Relaxed structures from a DFT study of an O vacancy in amorphous In-Ga-Zn oxide (In:Ga:Zn = 3:1:1)

They can include metastable forms and reference structures, such as a clean host or a free molecule. Learned potentials proposed many of the starting structures, and made any amorphous part.

A periodic cell (Ga14In42O97Zn14, charge +2), relaxed in HSE06:
167
Lattice="12.9995 0 0 0 12.9995 0 0 0 12.9995" pbc="T T T"
O 2.403 2.417 0.132
O 5.004 5.536 0.074
O 12.488 2.304 0.164
Ga 7.952 10.998 0.256
In 0.764 4.009 0.357
O 8.059 6.685 0.413
In 1.679 11.321 0.39
In 9.067 4.559 0.632
O 9.756 2.574 0.69
O 8.831 12.475 0.685
In 12.734 8.883 0.848
O 8.708 9.368 0.752
Zn 3.825 1.227 0.9
Zn 6.961 8.45 1.042
In 5.616 3.897 1.14
O 3.578 10.417 1.054
O 11.323 10.749 1.123
Ga 5.208 11.309 1.094
O 2.387 4.851 1.282
O 0.231 6.933 1.416
O 10.934 7.902 1.597
O 0.958 0.015 1.704
Zn 4.872 6.739 1.673
O 3.093 7.739 1.786
O 4.848 12.914 1.815
In 11.411 2.378 1.93
O 12.418 4.4 2.009
O 0.891 10.205 1.992
O 6.632 10.51 1.959
O 7.452 4.238 2.056
Ga 1.829 6.403 2.055
O 4.514 2.534 2.305
Ga 11.583 6.201 2.25
Ga 9.05 0.022 2.386
O 9.877 5.374 2.386
In 10.032 9.621 2.524
O 10.843 0.465 2.588
In 12.321 11.916 2.592
O 6.411 7.51 2.714
O 4.72 5.168 2.895
O 7.763 1.196 3.019
In 8.215 6.463 2.962
In 2.768 9.666 2.956
In 3.028 3.887 3.118
In 5.594 1.022 3.474
O 9.045 11.394 3.481
In 1.809 0.508 3.621
O 1.455 2.625 3.674
In 8.047 3.201 3.698
O 1.635 5.635 3.728
O 9.229 8.13 3.816
O 11.233 2.933 3.929
O 11.663 10.358 3.926
In 7.086 10.854 3.989
O 2.423 11.477 4.032
In 12.972 4.128 4.09
O 11.853 6.43 4.094
O 1.528 8.774 4.439
O 4.335 9.484 4.4
Zn 5.893 8.216 4.468
O 3.678 0.872 4.573
O 5.842 12.295 4.631
O 0.109 12.676 4.558
O 7.527 5.32 4.655
O 6.198 2.833 4.761
In 5.43 5.019 4.83
In 0.622 6.985 5.026
Zn 10.387 11.314 5.087
In 0.639 10.528 5.233
Ga 10.592 1.996 5.347
O 3.566 4.08 5.361
In 10.599 7.781 5.361
In 3.988 11.713 5.43
O 8.885 2.652 5.498
O 6.974 9.465 5.46
O 5.034 6.943 5.725
O 10.318 0.187 5.884
O 0.397 4.814 6.048
In 3.321 8.49 5.966
In 3.331 2.146 6.162
O 9.939 9.749 6.218
O 12.107 2.206 6.43
Ga 7.046 2.445 6.379
O 12.394 8.036 6.44
Zn 8.196 5.556 6.473
O 2.045 7.015 6.535
O 2.476 10.348 6.539
In 12.813 0.228 6.619
O 9.886 6.403 6.738
O 1.924 0.691 6.76
Zn 8.189 9.016 6.835
O 12.408 11.202 6.82
In 2.663 5.136 7.029
O 7.377 0.807 7.152
Ga 9.156 0.408 7.334
O 5.105 2.198 7.292
Ga 0.063 3.523 7.278
O 7.387 3.977 7.419
O 4.519 11.925 7.465
O 7.535 7.243 7.625
O 1.927 3.211 7.783
In 5.549 7.044 7.895
O 4.527 5.272 7.966
In 10.859 10.47 8.044
In 0.09 7.199 8.186
O 4.001 8.452 8.153
In 5.601 0.439 8.373
O 9.738 1.813 8.384
Zn 5.53 3.783 8.479
In 3.228 10.551 8.464
O 9.433 11.996 8.455
In 9.555 6.967 8.735
O 9.322 9.114 8.675
O 12.76 0.626 8.764
In 1.947 1.025 8.803
O 1.642 5.896 8.839
O 12.444 3.769 8.973
In 8.586 3.298 9.169
Zn 11.488 1.971 9.336
O 1.099 8.676 9.272
O 11.515 6.662 9.425
Zn 2.667 7.547 9.424
O 1.942 11.955 9.411
O 3.963 0.954 9.784
O 6.591 2.824 9.759
O 8.977 5.216 9.768
O 6.708 12.446 9.833
O 11.78 10.627 9.943
Zn 0.059 12.041 9.92
In 1.381 4.162 9.967
O 6.663 9.459 10.127
Ga 8.483 9.388 10.28
In 8.766 12.689 10.314
O 5.903 6.342 10.363
O 4.165 10.635 10.422
O 1.542 2.078 10.581
O 3.464 4.308 10.65
O 10.472 3.004 10.716
In 11.33 4.96 10.695
Zn 0.01 9.145 10.743
Ga 5.923 11.049 10.692
Zn 3.289 12.31 10.802
O 8.843 7.707 10.896
Zn 5.559 8.182 11.033
O 3.542 7.36 11.142
O 10.604 0.172 11.329
In 3.569 2.366 11.331
O 8.276 1.419 11.376
Ga 4.393 5.698 11.369
In 7.703 5.957 11.361
O 8.928 10.818 11.385
Ga 6.838 2.499 11.552
O 0.269 4.846 11.556
O 0.158 12.102 11.998
Ga 10.006 1.784 12.055
O 11.568 8.975 12.065
In 11.096 11.218 12.065
O 7.492 4.081 12.252
O 10.384 5.663 12.4
O 1.388 9.386 12.373
O 5.304 2.329 12.546
O 6.24 11.296 12.504
O 2.852 12.871 12.536
In 0.919 1.002 12.55
In 9.912 7.713 12.75
In 3.281 8.637 12.82
O 5.365 8.41 12.932

A periodic cell (Ga14In42O97Zn14, charge +2), relaxed in r2SCAN:
167
Lattice="12.9995 0 0 0 12.9995 0 0 0 12.9995" pbc="T T T"
O 12.36 2.337 0.034
O 2.306 2.53 0.194
O 5.089 5.647 0.157
In 0.667 4.069 0.25
O 8.077 6.661 0.263
Ga 7.881 10.977 0.324
In 1.666 11.405 0.388
In 9.088 4.599 0.577
O 2.37 5.298 0.56
O 8.908 12.407 0.641
O 9.688 2.569 0.652
O 8.671 9.341 0.764
Zn 7.018 8.27 0.896
In 12.73 8.956 0.853
Zn 3.71 1.318 0.967
In 5.682 3.939 1.137
O 3.581 10.541 1.063
Ga 5.206 11.441 1.111
O 11.316 10.741 1.177
O 0.229 7.012 1.425
O 10.914 7.92 1.58
O 0.944 0.068 1.674
O 3.179 7.853 1.731
Zn 4.886 6.791 1.813
O 4.73 0 1.875
In 11.372 2.36 1.865
O 12.419 4.413 1.919
Ga 1.901 6.523 1.862
O 0.906 10.267 2.006
O 6.662 10.726 1.988
O 7.498 4.286 2.067
Ga 11.598 6.233 2.195
Ga 9.047 0.01 2.344
O 4.509 2.617 2.291
O 9.904 5.401 2.349
In 9.987 9.613 2.528
O 10.828 0.462 2.556
O 6.484 7.561 2.696
In 12.341 11.908 2.652
O 7.731 1.162 2.979
O 4.724 5.215 2.993
In 8.248 6.442 3.032
In 2.797 9.752 2.966
In 3.095 3.875 3.275
O 1.727 5.559 3.436
In 5.554 1.068 3.517
O 1.418 2.667 3.535
O 9.078 11.406 3.5
In 1.769 0.534 3.628
In 8.072 3.175 3.688
O 11.121 2.966 3.854
O 9.262 8.114 3.859
In 12.908 4.092 4.008
O 11.718 10.29 3.982
In 7.069 11.008 4.038
O 11.929 6.359 4.053
O 2.299 11.481 4.152
Zn 5.971 8.319 4.434
O 1.66 8.647 4.35
O 4.387 9.594 4.414
O 3.626 0.959 4.543
O 12.975 12.892 4.475
O 7.576 5.283 4.69
O 6.207 2.835 4.782
O 5.773 12.382 4.757
In 0.758 6.861 4.9
In 5.465 5.056 4.983
Zn 10.426 11.299 5.094
Ga 10.616 1.939 5.287
In 10.71 7.794 5.335
O 3.562 4.057 5.384
In 0.555 10.189 5.364
O 8.889 2.555 5.475
O 7.013 9.56 5.462
In 3.897 11.685 5.522
O 5.123 7.057 5.7
O 10.355 0.146 5.886
O 0.483 4.797 5.932
In 3.434 8.439 5.973
In 3.359 2.12 6.23
O 10.012 9.725 6.219
O 12.174 2.219 6.297
O 12.591 8.173 6.282
Ga 7.077 2.406 6.393
Zn 8.337 5.528 6.469
O 2.076 6.973 6.503
In 12.834 0.202 6.557
O 2.405 10.185 6.592
O 10.07 6.356 6.695
O 1.961 0.622 6.757
Zn 8.239 9.034 6.78
O 12.424 11.184 6.835
In 2.728 5.119 7.079
O 7.394 0.77 7.195
Ga 0.066 3.539 7.191
Ga 9.191 0.414 7.337
O 5.14 2.153 7.325
O 7.473 3.955 7.403
O 7.679 7.223 7.481
O 4.389 11.813 7.573
O 4.73 5.204 7.657
O 1.926 3.199 7.782
In 5.702 7.047 7.995
In 0.262 7.325 8.101
In 10.844 10.505 8.075
O 9.837 1.887 8.227
O 4.035 8.348 8.214
In 5.579 0.337 8.363
Zn 5.622 3.8 8.485
O 9.439 12.033 8.495
O 9.257 9.181 8.64
In 3.027 10.359 8.586
O 12.75 0.624 8.718
In 9.645 7.041 8.659
In 1.943 0.952 8.809
O 1.716 5.902 8.846
O 12.417 3.796 8.875
In 8.656 3.275 9.154
Zn 11.502 1.975 9.286
O 11.646 6.806 9.322
O 1.311 8.764 9.284
Zn 2.79 7.433 9.524
O 1.885 11.916 9.491
O 6.637 2.83 9.741
O 9.147 5.226 9.693
O 3.951 0.923 9.793
O 6.622 12.308 9.845
In 1.34 4.115 9.911
O 11.805 10.613 9.941
O 6.084 6.401 10.022
Zn 12.984 12.108 9.97
O 6.596 9.344 10.178
Ga 8.417 9.357 10.268
In 8.666 12.63 10.36
O 1.498 2.039 10.58
In 11.292 5.021 10.568
O 4.039 10.504 10.609
O 10.459 2.991 10.651
Zn 0.085 9.226 10.729
O 3.323 4.321 10.808
O 8.941 7.686 10.808
Ga 5.839 10.907 10.753
Zn 3.298 12.28 10.819
Zn 5.55 7.868 11.084
In 7.712 5.936 11.203
O 10.577 0.157 11.283
O 3.473 7.257 11.316
O 8.253 1.412 11.364
In 3.53 2.322 11.354
O 0.207 4.89 11.436
O 8.891 10.765 11.398
Ga 6.823 2.517 11.54
Ga 10.016 1.784 12.016
O 11.597 9.013 12.049
O 0.101 12.134 12.02
Ga 3.572 5.571 12.128
In 11.022 11.228 12.113
O 7.5 4.103 12.212
O 10.489 5.666 12.39
O 1.397 9.476 12.355
O 2.845 0.005 12.507
In 0.858 1.049 12.544
O 6.211 11.389 12.515
O 5.287 2.378 12.551
In 9.956 7.716 12.687
In 3.371 8.853 12.729
O 5.436 8.544 12.855

A periodic cell (Ga14In42O97Zn14, charge +2), relaxed in HSE06:
167
Lattice="12.9995 0 0 0 12.9995 0 0 0 12.9995" pbc="T T T"
O 12.41 2.307 0.07
O 2.336 2.528 0.131
In 0.667 4.043 0.245
O 5.03 5.656 0.172
O 8.058 6.667 0.285
Ga 7.875 10.982 0.349
In 1.678 11.39 0.407
O 2.287 5.352 0.5
O 9.742 2.584 0.641
In 9.101 4.593 0.605
O 8.911 12.396 0.68
Zn 3.827 1.345 0.849
O 8.65 9.342 0.788
Zn 6.987 8.274 0.942
In 12.727 8.958 0.881
In 5.76 3.951 1.011
O 3.571 10.514 1.085
Ga 5.189 11.417 1.108
O 11.323 10.735 1.195
O 0.235 7.061 1.532
O 10.901 7.921 1.572
O 0.931 0.038 1.669
O 4.819 0.032 1.79
O 3.152 7.824 1.813
In 11.404 2.323 1.869
O 12.399 4.449 1.89
Ga 1.89 6.466 1.908
Zn 4.856 6.742 1.871
O 0.905 10.273 2.04
O 6.637 10.708 2.004
O 7.508 4.295 2.07
O 4.628 2.656 2.153
Ga 11.595 6.254 2.226
Ga 9.08 0.008 2.368
O 9.897 5.428 2.353
In 9.978 9.607 2.529
O 10.87 0.435 2.606
O 6.46 7.531 2.739
In 12.371 11.859 2.682
O 7.762 1.165 2.984
O 4.641 5.18 3.025
In 8.246 6.451 3.031
In 2.77 9.766 3.016
In 3.162 3.681 3.342
In 5.556 1.1 3.446
O 1.353 2.639 3.352
O 1.722 5.493 3.465
O 9.057 11.403 3.505
In 1.843 0.529 3.569
In 8.057 3.174 3.675
O 11.168 2.943 3.84
In 12.951 4.077 3.946
O 9.247 8.121 3.86
O 2.758 11.67 3.92
O 11.661 10.256 4.008
In 7.053 11.06 4.023
O 11.902 6.426 4.074
O 3.595 1.459 4.312
O 1.582 8.697 4.396
Zn 5.975 8.3 4.499
O 4.346 9.503 4.495
O 0.199 12.618 4.524
O 7.559 5.308 4.678
O 5.74 12.44 4.723
O 6.223 2.842 4.764
In 5.461 5.078 4.926
In 0.752 6.832 4.885
Zn 10.364 11.286 5.1
Ga 10.628 1.947 5.282
In 10.681 7.796 5.34
O 8.907 2.576 5.444
O 3.597 4.103 5.453
O 6.996 9.623 5.45
In 0.398 10.065 5.489
In 4.005 11.502 5.533
O 5.123 7.018 5.766
O 10.35 0.146 5.864
O 0.431 4.764 5.88
In 3.4 8.389 6.033
In 3.407 2.136 6.239
O 12.224 2.151 6.254
O 12.56 8.142 6.322
O 9.996 9.727 6.258
Ga 7.097 2.406 6.36
In 12.902 0.161 6.535
Zn 8.291 5.576 6.458
O 2.042 6.935 6.491
O 2.385 10.195 6.569
O 2.032 0.637 6.731
O 10.017 6.402 6.711
Zn 8.204 9.059 6.789
O 12.392 11.184 6.912
Ga 0.079 3.508 7.143
In 2.741 5.124 7.124
O 7.412 0.775 7.169
Ga 9.208 0.431 7.326
O 5.172 2.133 7.32
O 7.46 3.966 7.364
O 7.634 7.26 7.505
O 4.459 11.762 7.546
O 1.924 3.204 7.76
O 4.654 5.234 7.872
In 5.68 7.035 8.065
In 0.21 7.296 8.137
In 10.801 10.526 8.124
O 9.861 1.934 8.153
O 4.002 8.349 8.219
In 5.601 0.315 8.338
Zn 5.642 3.781 8.462
O 9.444 12.082 8.518
In 3.051 10.386 8.562
O 12.771 0.62 8.681
In 9.605 7.059 8.673
O 9.237 9.194 8.673
In 1.945 0.966 8.78
O 12.413 3.785 8.82
O 1.667 5.905 8.851
In 8.683 3.308 9.077
Zn 11.514 1.984 9.233
O 11.593 6.77 9.322
O 1.253 8.743 9.288
O 1.891 11.929 9.441
Zn 2.742 7.447 9.55
O 3.949 0.943 9.741
O 6.718 2.855 9.716
O 9.117 5.233 9.686
O 6.639 12.334 9.844
In 1.29 4.112 9.898
O 11.794 10.627 9.969
Zn 12.996 12.109 9.956
O 6.124 6.448 10.087
O 6.597 9.362 10.213
Ga 8.409 9.36 10.305
In 8.673 12.622 10.393
O 1.494 2.037 10.544
O 4.063 10.572 10.518
O 10.445 2.977 10.618
In 11.253 5.009 10.563
Ga 5.845 10.934 10.748
O 3.263 4.352 10.795
O 8.942 7.694 10.832
Zn 0.077 9.231 10.759
Zn 3.283 12.31 10.792
Zn 5.538 7.902 11.133
In 7.738 5.932 11.241
O 10.576 0.148 11.311
In 3.51 2.361 11.278
O 3.457 7.282 11.332
O 8.254 1.382 11.411
O 0.143 4.828 11.428
O 8.903 10.77 11.417
Ga 6.846 2.508 11.5
Ga 10.017 1.787 12.003
O 0.125 12.125 12.015
Ga 3.532 5.584 12.121
O 11.596 9.014 12.08
In 11.048 11.229 12.126
O 7.453 4.094 12.269
O 10.396 5.665 12.342
O 5.272 2.373 12.435
O 1.398 9.458 12.406
O 6.215 11.366 12.521
O 2.846 12.969 12.505
In 0.898 1.027 12.565
In 9.938 7.721 12.706
In 3.334 8.778 12.842
O 5.398 8.548 12.908

A periodic cell (Ga14In42O97Zn14, charge +2), relaxed in r2SCAN:
167
Lattice="12.9995 0 0 0 12.9995 0 0 0 12.9995" pbc="T T T"
O 12.498 2.376 0.124
O 2.414 2.492 0.126
O 5.096 5.581 0.118
O 5.4 8.38 0.088
In 0.778 4.095 0.351
In 1.684 11.396 0.414
In 9.176 4.51 0.613
O 8.91 12.333 0.617
O 9.755 2.517 0.673
O 8.565 9.297 0.688
In 12.746 8.932 0.806
Zn 3.701 1.267 0.958
O 3.569 10.462 1.079
O 11.334 10.767 1.097
Ga 5.21 11.364 1.133
In 5.592 3.903 1.177
O 2.429 4.923 1.279
O 0.239 6.975 1.37
Zn 6.769 8.829 1.384
O 10.897 7.978 1.469
O 0.943 0.051 1.713
Zn 4.853 6.731 1.722
O 3.104 7.788 1.822
O 4.771 12.958 1.812
In 11.456 2.275 1.882
O 7.49 4.222 1.972
O 12.338 4.471 1.98
O 0.858 10.248 2.018
Ga 1.828 6.46 2.067
O 9.79 5.619 2.244
Ga 11.578 6.295 2.178
O 6.452 10.551 2.214
O 4.462 2.551 2.313
Ga 8.998 12.963 2.312
In 9.935 9.714 2.357
O 10.787 0.407 2.562
O 6.453 7.469 2.727
In 12.335 11.874 2.661
O 7.667 1.089 2.925
O 4.766 5.194 3.008
In 2.717 9.692 2.993
In 3.03 3.938 3.162
In 8.265 6.545 3.271
In 5.489 0.993 3.506
O 9.029 11.404 3.477
O 1.407 2.645 3.571
In 7.937 3.093 3.59
In 1.72 0.529 3.688
O 1.561 5.591 3.703
O 9.137 8.367 3.731
O 11.111 2.931 3.824
O 11.769 6.677 3.999
O 11.626 10.211 4.015
In 12.919 4.044 4.058
In 7.096 10.953 4.181
O 2.208 11.447 4.172
Zn 5.826 8.298 4.402
O 1.564 8.632 4.427
O 4.283 9.558 4.447
O 12.895 12.891 4.499
O 3.602 0.87 4.593
O 6.13 2.753 4.734
O 7.565 5.167 4.659
O 5.753 12.335 4.775
In 5.425 5.032 5.031
In 0.561 6.875 5.037
In 10.734 8.196 5.128
Zn 10.372 11.3 5.112
Ga 10.527 1.865 5.196
O 8.826 2.56 5.381
O 3.506 4.078 5.367
In 0.566 10.269 5.411
O 6.939 9.417 5.489
In 3.857 11.657 5.497
O 5.084 7.05 5.73
O 10.23 0.112 5.845
O 0.063 4.85 6.014
In 3.327 8.394 5.991
Zn 8.79 4.924 6.139
In 3.339 2.154 6.225
O 9.434 6.918 6.236
Ga 7.001 2.273 6.321
O 9.854 9.799 6.306
O 11.898 2.225 6.393
O 12.494 8.251 6.407
In 12.785 0.296 6.599
O 1.996 6.896 6.556
Zn 8.22 8.633 6.613
O 2.376 10.187 6.618
O 1.895 0.668 6.715
O 12.349 11.247 6.816
O 7.361 0.628 7.084
Ga 11.988 3.924 7.196
In 2.755 5.067 7.176
Ga 9.127 0.215 7.325
O 5.195 2.107 7.307
O 7.441 3.823 7.284
O 10.215 4.418 7.339
O 4.397 11.76 7.527
O 4.819 5.222 7.628
O 2.374 3.157 7.986
In 5.652 7.111 7.998
In 0.363 7.332 8.125
In 10.889 10.39 8.107
O 7.621 7.551 8.176
O 3.976 8.358 8.193
In 5.56 0.257 8.299
In 9.825 6.797 8.279
Zn 5.675 3.733 8.405
O 9.319 11.765 8.426
O 9.618 1.451 8.639
In 3.049 10.389 8.586
O 12.773 0.648 8.743
In 1.978 1.084 8.764
In 8.916 3.398 8.816
O 1.793 5.927 8.924
O 12.454 3.703 8.966
O 9.851 8.801 9.048
O 11.732 6.559 9.134
O 1.334 8.831 9.28
Zn 11.511 1.892 9.426
O 1.963 12.011 9.43
Zn 2.809 7.515 9.592
O 9.271 5.32 9.664
O 4.033 0.949 9.782
O 6.909 3.515 9.868
In 1.399 4.1 9.879
Zn 0.108 12.139 9.936
O 6.659 12.425 9.861
O 11.893 10.696 9.956
Ga 8.45 9.174 10.108
O 6.646 9.457 10.098
In 8.747 12.748 10.198
O 5.712 6.445 10.337
O 4.09 10.582 10.544
O 1.555 2.045 10.602
O 3.502 4.314 10.643
In 11.373 4.993 10.614
O 10.455 3.024 10.691
In 7.59 5.652 10.748
Zn 0.151 9.296 10.725
Ga 5.866 10.999 10.688
Zn 3.329 12.347 10.798
O 8.956 10.732 11.243
O 10.586 0.201 11.257
In 3.621 2.374 11.324
O 8.254 7.675 11.325
O 8.19 1.392 11.44
O 3.246 7.213 11.404
Zn 6.13 8.094 11.387
Ga 6.945 2.69 11.534
O 0.283 4.844 11.498
Ga 4.304 5.716 11.482
Ga 9.945 1.786 11.998
O 11.609 9.004 11.973
In 11.113 11.264 12.001
O 0.148 12.162 12.009
O 7.602 4.286 12.288
O 10.345 5.765 12.354
O 1.388 9.483 12.372
In 0.932 1.067 12.508
O 5.394 2.466 12.489
O 6.239 11.208 12.533
O 2.87 12.933 12.532
In 9.968 7.815 12.572
In 3.328 8.716 12.807
Ga 8.05 10.945 12.922

A periodic cell (Ga14In42O97Zn14, charge +2), relaxed in HSE06:
167
Lattice="12.9995 0 0 0 12.9995 0 0 0 12.9995" pbc="T T T"
O 2.44 2.479 0.094
O 5.075 5.555 0.127
O 5.388 8.365 0.113
O 12.556 2.351 0.179
In 0.762 4.089 0.347
In 1.679 11.387 0.431
O 9.797 2.543 0.637
In 9.174 4.513 0.612
O 8.885 12.326 0.628
O 8.566 9.296 0.704
In 12.745 8.932 0.813
Zn 3.716 1.258 0.936
O 3.558 10.445 1.106
O 11.34 10.772 1.106
Ga 5.199 11.348 1.132
In 5.591 3.88 1.162
O 2.392 4.899 1.293
O 0.235 6.984 1.376
Zn 6.769 8.82 1.4
O 10.901 7.983 1.464
O 0.961 0.022 1.742
Zn 4.865 6.723 1.717
O 3.092 7.767 1.843
O 4.787 12.955 1.792
In 11.446 2.245 1.876
O 7.49 4.146 1.941
O 12.328 4.485 1.984
O 0.857 10.233 2.022
Ga 1.811 6.443 2.074
O 9.766 5.647 2.223
Ga 11.573 6.303 2.189
O 6.434 10.539 2.217
O 4.466 2.546 2.305
Ga 8.994 12.943 2.318
In 9.948 9.715 2.357
O 10.782 0.387 2.545
O 6.466 7.456 2.747
In 12.343 11.873 2.677
O 7.66 1.059 2.935
O 4.758 5.179 2.991
In 2.688 9.679 3.019
In 3.038 3.93 3.158
In 8.286 6.572 3.295
In 5.475 0.978 3.495
O 9.023 11.385 3.475
O 1.443 2.642 3.594
In 7.914 3.062 3.576
In 1.72 0.522 3.704
O 1.558 5.581 3.708
O 9.175 8.372 3.736
O 11.158 2.884 3.815
In 12.937 4.019 4.029
O 11.77 6.721 3.995
O 11.643 10.235 4.025
In 7.093 10.953 4.162
O 2.194 11.435 4.201
Zn 5.804 8.291 4.422
O 1.549 8.619 4.453
O 4.25 9.531 4.469
O 12.891 12.929 4.5
O 3.598 0.865 4.598
O 7.562 5.17 4.633
O 6.129 2.735 4.72
O 5.734 12.31 4.74
In 5.435 5.042 4.976
In 0.554 6.849 5.043
In 10.742 8.198 5.15
Zn 10.373 11.301 5.116
Ga 10.527 1.856 5.192
O 8.83 2.569 5.347
O 3.549 4.091 5.385
In 0.561 10.239 5.448
O 6.954 9.418 5.453
In 3.86 11.639 5.484
O 5.072 7.019 5.739
O 10.195 0.113 5.836
O 0.004 4.838 5.962
In 3.304 8.375 6.01
Zn 8.783 4.926 6.127
In 3.346 2.165 6.218
O 9.444 6.921 6.247
Ga 6.996 2.268 6.306
O 9.874 9.8 6.32
O 11.87 2.203 6.418
O 12.503 8.232 6.416
In 12.804 0.3 6.596
O 1.99 6.863 6.556
Zn 8.221 8.659 6.617
O 2.373 10.169 6.634
O 1.893 0.709 6.721
O 12.351 11.255 6.821
O 7.353 0.631 7.074
Ga 11.97 3.922 7.172
In 2.798 5.077 7.209
Ga 9.118 0.231 7.328
O 5.193 2.103 7.302
O 7.435 3.815 7.26
O 10.201 4.404 7.329
O 4.398 11.778 7.5
O 4.804 5.256 7.739
O 2.385 3.173 7.982
In 5.648 7.124 8.005
In 0.354 7.322 8.137
O 7.603 7.559 8.15
In 10.883 10.415 8.121
O 3.975 8.362 8.189
In 5.556 0.26 8.293
In 9.811 6.824 8.285
Zn 5.689 3.731 8.391
O 9.328 11.792 8.436
O 9.602 1.471 8.634
In 3.07 10.416 8.573
O 12.779 0.653 8.735
In 1.976 1.101 8.761
In 8.908 3.413 8.794
O 12.458 3.725 8.939
O 1.78 5.932 8.931
O 9.828 8.825 9.036
O 11.712 6.567 9.131
O 1.311 8.816 9.282
Zn 11.513 1.919 9.375
O 1.965 12.025 9.411
O 9.262 5.331 9.638
Zn 2.793 7.529 9.601
O 4.032 0.97 9.777
O 6.668 12.434 9.845
O 6.933 3.523 9.853
In 1.387 4.107 9.875
Zn 0.112 12.146 9.931
O 11.892 10.704 9.963
Ga 8.465 9.191 10.144
O 6.662 9.462 10.125
In 8.748 12.753 10.207
O 5.743 6.446 10.376
O 4.114 10.63 10.486
O 1.558 2.054 10.591
In 11.364 5 10.601
O 10.472 3.033 10.672
O 3.476 4.338 10.662
Zn 0.15 9.301 10.736
Ga 5.883 11.011 10.681
In 7.619 5.672 10.756
Zn 3.321 12.368 10.786
O 10.569 0.192 11.273
In 3.626 2.402 11.302
O 8.28 7.687 11.337
O 8.958 10.741 11.257
O 8.193 1.405 11.428
O 3.29 7.245 11.403
Zn 6.121 8.104 11.404
Ga 6.96 2.711 11.516
O 0.26 4.816 11.495
Ga 4.316 5.725 11.482
Ga 9.945 1.8 11.968
O 11.606 9.016 11.989
In 11.126 11.276 12.014
O 0.152 12.168 12.018
O 7.62 4.301 12.273
O 10.324 5.768 12.332
O 1.393 9.477 12.393
In 0.963 1.061 12.497
O 5.403 2.485 12.455
O 6.234 11.19 12.534
O 2.857 12.9 12.537
In 9.983 7.811 12.58
In 3.31 8.687 12.86
Ga 8.045 10.936 12.931
